Relaxed structures from a DFT study of the gas-phase reaction Hf(CH3O)(MeCp)2(CH3) + SiH3OH → Hf(OSiH3)(MeCp)2(CH3) + CH3OH; second reactant: a molecular model of a lone silanol, in its smallest model, surface modeled: silica

They can include metastable forms and fragments. Learned potentials proposed many of the starting structures.

A free molecule (13 C, 20 H, 1 Hf, 1 O and 1 Si atoms, singlet), relaxed in ωB97X-D3(BJ):
36
pbc="F F F"
Hf -0.05 -0.366 0.159
C 0.537 0.202 2.269
H 0.534 -0.643 2.98
H -0.142 0.969 2.679
H 1.556 0.629 2.284
C -2.686 1.425 -1.42
H -3.732 1.411 -1.767
H -2.032 1.39 -2.303
H -2.515 2.384 -0.911
C -2.427 0.272 -0.494
C -2.199 -1.078 -0.876
H -2.191 -1.452 -1.9
C -2.059 -1.861 0.307
H -1.896 -2.938 0.347
C -2.145 -0.992 1.413
H -2.05 -1.27 2.462
C -2.363 0.325 0.916
H -2.45 1.23 1.518
C 3.294 0.399 -0.573
H 3.341 0.892 0.41
H 2.978 1.15 -1.311
H 4.311 0.065 -0.834
C 2.34 -0.761 -0.553
C 1.508 -1.185 -1.623
H 1.438 -0.698 -2.597
C 0.764 -2.314 -1.199
H 0.041 -2.867 -1.797
C 1.123 -2.589 0.145
H 0.728 -3.393 0.767
C 2.095 -1.633 0.537
H 2.572 -1.573 1.514
O 0.299 1.434 -0.599
Si 0.356 2.976 -0.106
H 0.234 3.898 -1.27
H -0.753 3.292 0.841
H 1.641 3.271 0.588

The products' complex (14 C, 24 H, 1 Hf, 2 O and 1 Si atoms, singlet), relaxed in ωB97X-D3(BJ):
42
pbc="F F F"
Hf -0.119 -0.648 0.757
C 0.32 0.08 2.854
H 0.322 -0.734 3.601
H 1.315 0.555 2.9
H -0.417 0.827 3.194
C 3.173 0.153 -0.19
H 3.174 0.841 0.669
H 2.845 0.711 -1.078
H 4.21 -0.179 -0.359
C 2.275 -1.025 0.057
C 1.444 -1.663 -0.906
H 1.331 -1.351 -1.945
C 0.779 -2.746 -0.276
H 0.079 -3.429 -0.754
C 1.171 -2.768 1.085
H 0.828 -3.47 1.845
C 2.098 -1.709 1.285
H 2.587 -1.461 2.226
C -2.647 0.909 -1.198
H -2.428 1.915 -0.814
H -2 0.721 -2.067
H -3.695 0.901 -1.54
C -2.443 -0.131 -0.133
C -2.485 0.074 1.266
H -2.632 1.035 1.76
C -2.288 -1.176 1.915
H -2.266 -1.339 2.992
C -2.103 -2.157 0.919
H -1.926 -3.219 1.087
C -2.169 -1.508 -0.349
H -2.072 -1.985 -1.325
C 0.376 1.985 -3.581
H 1.182 2.702 -3.34
H 0.428 1.758 -4.657
H -0.594 2.476 -3.378
O 0.516 0.766 -2.875
O 0.248 1.142 -0.088
H 0.456 0.958 -1.922
Si 0.276 2.671 0.466
H -0.946 2.989 1.257
H 1.463 2.916 1.33
H 0.334 3.611 -0.688

The reactants' complex (14 C, 24 H, 1 Hf, 2 O and 1 Si atoms, singlet), relaxed in ωB97X-D3(BJ):
42
pbc="F F F"
Hf 0.185 -0.258 0.336
C -0.222 -2.475 0.485
H 0.231 -2.988 1.351
H 0.117 -3.005 -0.422
H -1.314 -2.627 0.559
C 3.003 -2.5 0.6
H 2.445 -3.334 0.154
H 2.873 -2.546 1.691
H 4.073 -2.652 0.382
C 2.548 -1.179 0.048
C 2.031 -0.939 -1.257
H 1.818 -1.708 -2.001
C 1.843 0.453 -1.419
H 1.441 0.952 -2.301
C 2.201 1.087 -0.206
H 2.163 2.158 -0.012
C 2.646 0.076 0.695
H 3.014 0.238 1.708
C -3.232 0.129 1.107
H -3.45 0.801 0.266
H -4.001 0.289 1.88
H -3.322 -0.907 0.748
C -1.862 0.395 1.664
C -1.103 -0.477 2.485
H -1.412 -1.469 2.812
C 0.126 0.158 2.807
H 0.921 -0.263 3.422
C 0.129 1.431 2.187
H 0.926 2.171 2.242
C -1.089 1.573 1.475
H -1.392 2.432 0.876
C -1.201 -0.661 -2.429
H -1.267 -1.755 -2.297
H -0.328 -0.443 -3.072
H -2.106 -0.323 -2.963
O -1.106 -0.01 -1.183
O -2.122 2.435 -1.631
H -1.859 1.512 -1.4
Si -0.882 3.334 -2.21
H -0.224 2.695 -3.387
H -1.421 4.657 -2.61
H 0.181 3.541 -1.181
